Relaxed crystal structures

LiVMo2N4 (Pnnm), relaxed in r2SCAN:
{"group": "Pnnm", "cell": {"a": 10.388, "b": 4.987, "c": 2.88}, "sites": [["V", "2a", 0, 0, 0], ["Li", "2d", 0, 0.5, 0.5], ["Mo", "4g", 0.2464, 0.6517, 0], ["N", "4g", 0.1287, 0.3116, 0], ["N", "4g", 0.3762, 0.3277, 0]]}

VMo2N4 (Pnnm), relaxed in r2SCAN:
{"group": "Pnnm", "cell": {"a": 10.046, "b": 4.965, "c": 2.873}, "sites": [["V", "2a", 0, 0, 0], ["Mo", "4g", 0.2432, 0.6329, 0], ["N", "4g", 0.13, 0.29, 0], ["N", "4g", 0.3821, 0.3162, 0]]}

Li2VMo3N6 (Cm), relaxed in PBEsol:
{"group": "Cm", "cell": {"a": 4.942, "b": 8.555, "c": 5.37, "beta": 107.93}, "sites": [["Mo", "2a", 0, 0, 0], ["Mo", "4b", 0.0062, 0.332, 0.0088], ["V", "2a", 0.1754, 0, 0.5203], ["Li", "4b", 0.1746, 0.333, 0.5191], ["N", "2a", 0.7644, 0, 0.2575], ["N", "4b", 0.7497, 0.3392, 0.2572], ["N", "2a", 0.5772, 0, 0.7559], ["N", "4b", 0.5923, 0.3361, 0.7559]]}

Li4TaV2Mo5N12 (P321), relaxed in PBEsol:
{"group": "P321", "cell": {"a": 4.944, "c": 10.405}, "sites": [["Ta", "1a", 0, 0, 0], ["Mo", "1b", 0, 0, 0.5], ["Mo", "2d", "1/3", "2/3", 0.9941], ["Mo", "2d", "1/3", "2/3", 0.5043], ["V", "2d", "1/3", "2/3", 0.2464], ["Li", "2d", "1/3", "2/3", 0.7493], ["Li", "2c", 0, 0, 0.2524], ["N", "6g", 0.3333, 0.9844, 0.1262], ["N", "6g", 0.6552, 0.9871, 0.3765]]}

Li4NbV2Mo5N12 (P321), relaxed in r2SCAN:
{"group": "P321", "cell": {"a": 4.994, "c": 10.263}, "sites": [["Nb", "1a", 0, 0, 0], ["Mo", "2d", "1/3", "2/3", 0.9944], ["Mo", "3f", 0.3318, 0, 0.5], ["V", "2d", "1/3", "2/3", 0.2499], ["Li", "2d", "1/3", "2/3", 0.7411], ["Li", "2c", 0, 0, 0.2579], ["N", "6g", 0.335, 0.9839, 0.1272], ["N", "6g", 0.6572, 0.9911, 0.3757]]}

Li4V3Mo5N12 (P321), relaxed in r2SCAN:
{"group": "P321", "cell": {"a": 4.927, "c": 10.413}, "sites": [["V", "1a", 0, 0, 0], ["Mo", "1b", 0, 0, 0.5], ["Mo", "2d", "1/3", "2/3", 0.9939], ["Mo", "2d", "1/3", "2/3", 0.5043], ["V", "2d", "1/3", "2/3", 0.2454], ["Li", "2d", "1/3", "2/3", 0.7495], ["Li", "2c", 0, 0, 0.2468], ["N", "6g", 0.3261, 0.9837, 0.1226], ["N", "6g", 0.6558, 0.9878, 0.376]]}

V4Mo7ReN16 (Pmm2), relaxed in PBEsol:
{"group": "Pmm2", "cell": {"a": 2.86, "b": 9.948, "c": 9.75}, "sites": [["V", "2g", 0, 0.2518, 0], ["V", "2g", 0, 0.2549, 0.5032], ["Re", "1a", 0, 0, 0.3198], ["Mo", "1a", 0, 0, 0.8207], ["Mo", "1c", 0.5, 0, 0.0762], ["Mo", "1c", 0.5, 0, 0.5734], ["Mo", "1b", 0, 0.5, 0.6824], ["Mo", "1b", 0, 0.5, 0.1817], ["Mo", "1d", 0.5, 0.5, 0.928], ["Mo", "1d", 0.5, 0.5, 0.4276], ["N", "2g", 0, 0.1264, 0.1582], ["N", "2g", 0, 0.1265, 0.655], ["N", "2h", 0.5, 0.1273, 0.4067], ["N", "2h", 0.5, 0.1297, 0.9107], ["N", "2g", 0, 0.3729, 0.8465], ["N", "2g", 0, 0.373, 0.3458], ["N", "2h", 0.5, 0.3696, 0.5929], ["N", "2h", 0.5, 0.3702, 0.0928]]}

LiV2Mo4N8 (Cmcm), relaxed in PBEsol:
{"group": "Cmcm", "cell": {"a": 5.717, "b": 9.847, "c": 10.051}, "sites": [["Li", "4a", 0, 0, 0], ["V", "8d", 0.25, 0.25, 0], ["Mo", "8g", 0.2519, 0.071, 0.25], ["Mo", "4c", 0, 0.8239, 0.25], ["Mo", "4c", 0, 0.3255, 0.25], ["N", "16h", 0.2494, 0.9064, 0.1236], ["N", "8f", 0, 0.1605, 0.1217], ["N", "8f", 0, 0.6597, 0.1213]]}

VMo2N4 (Pm), relaxed in r2SCAN:
{"group": "Pm", "cell": {"a": 4.962, "b": 2.866, "c": 5.398, "beta": 110.4}, "sites": [["Mo", "1a", 0, 0, 0], ["Mo", "1b", 0.5195, 0.5, 0.0317], ["V", "1a", 0.1857, 0, 0.5275], ["N", "1a", 0.789, 0, 0.2686], ["N", "1b", 0.2542, 0.5, 0.2647], ["N", "1a", 0.5767, 0, 0.7738], ["N", "1b", 0.0939, 0.5, 0.7555]]}

VMo2N4 (P21212), relaxed in r2SCAN:
{"group": "P2_12_12", "cell": {"a": 4.943, "b": 10.25, "c": 2.877}, "sites": [["V", "2a", 0, 0, 0.1544], ["Mo", "4c", 0.0325, 0.7387, 0.2451], ["N", "4c", 0.1799, 0.8719, 0.7443], ["N", "4c", 0.2162, 0.6248, 0.7358]]}

Li4NbV2Mo5N12 (P-6), relaxed in r2SCAN:
{"group": "P-6", "cell": {"a": 4.972, "c": 10.509}, "sites": [["V", "2g", 0, 0, 0.2472], ["Mo", "1a", 0, 0, 0], ["Mo", "1b", 0, 0, 0.5], ["Nb", "1c", "1/3", "2/3", 0], ["Mo", "1d", "1/3", "2/3", 0.5], ["Mo", "1e", "2/3", "1/3", 0], ["Mo", "1f", "2/3", "1/3", 0.5], ["Li", "2h", "1/3", "2/3", 0.2518], ["Li", "2i", "2/3", "1/3", 0.25], ["N", "6l", 0.3212, 0.0041, 0.1255], ["N", "6l", 0.6766, 0.0002, 0.3773]]}

Li2NbV4Mo7N16 (Amm2), relaxed in r2SCAN:
{"group": "Amm2", "cell": {"a": 10.141, "b": 5.791, "c": 9.912}, "sites": [["Li", "4c", 0.2507, 0, 0], ["V", "8f", 0.2475, 0.2512, 0.2504], ["Nb", "2a", 0, 0, 0.8221], ["Mo", "2a", 0, 0, 0.3227], ["Mo", "4d", 0, 0.2528, 0.0688], ["Mo", "2b", 0.5, 0, 0.1756], ["Mo", "2b", 0.5, 0, 0.6743], ["Mo", "4e", 0.5, 0.2522, 0.9284], ["N", "8f", 0.1271, 0.2527, 0.904], ["N", "4c", 0.1282, 0, 0.1591], ["N", "4c", 0.1297, 0, 0.6578], ["N", "8f", 0.3751, 0.2487, 0.0951], ["N", "4c", 0.3723, 0, 0.8389], ["N", "4c", 0.3727, 0, 0.3385]]}

LiV3Mo6N12 (P21/c), relaxed in PBEsol:
{"group": "P2_1/c", "cell": {"a": 7.552, "b": 10.04, "c": 5.71, "beta": 100.86}, "sites": [["V", "2a", 0, 0, 0], ["V", "4e", 0.3534, -0.0011, 0.3436], ["Li", "2c", 0, 0, 0.5], ["Mo", "4e", 0.7864, 0.2459, 0.4288], ["Mo", "4e", 0.1203, 0.2433, 0.7627], ["Mo", "4e", 0.452, 0.244, 0.093], ["N", "4e", 0.9009, 0.1285, 0.2046], ["N", "4e", 0.2331, 0.1284, 0.5319], ["N", "4e", 0.5657, 0.128, 0.8648], ["N", "4e", 0.8908, 0.3819, 0.2164], ["N", "4e", 0.2263, 0.3821, 0.5522], ["N", "4e", 0.5626, 0.3798, 0.8781]]}

LiV2Mo4N8 (Pbam), relaxed in r2SCAN:
{"group": "Pbam", "cell": {"a": 10.218, "b": 9.878, "c": 2.883}, "sites": [["Li", "2a", 0, 0, 0], ["V", "4h", 0.0028, 0.2603, 0.5], ["Mo", "4h", 0.2523, 0.072, 0.5], ["Mo", "4g", 0.2526, 0.3256, 0], ["N", "4h", 0.1227, 0.9069, 0.5], ["N", "4h", 0.1286, 0.4053, 0.5], ["N", "4g", 0.1251, 0.1626, 0], ["N", "4g", 0.1212, 0.66, 0]]}
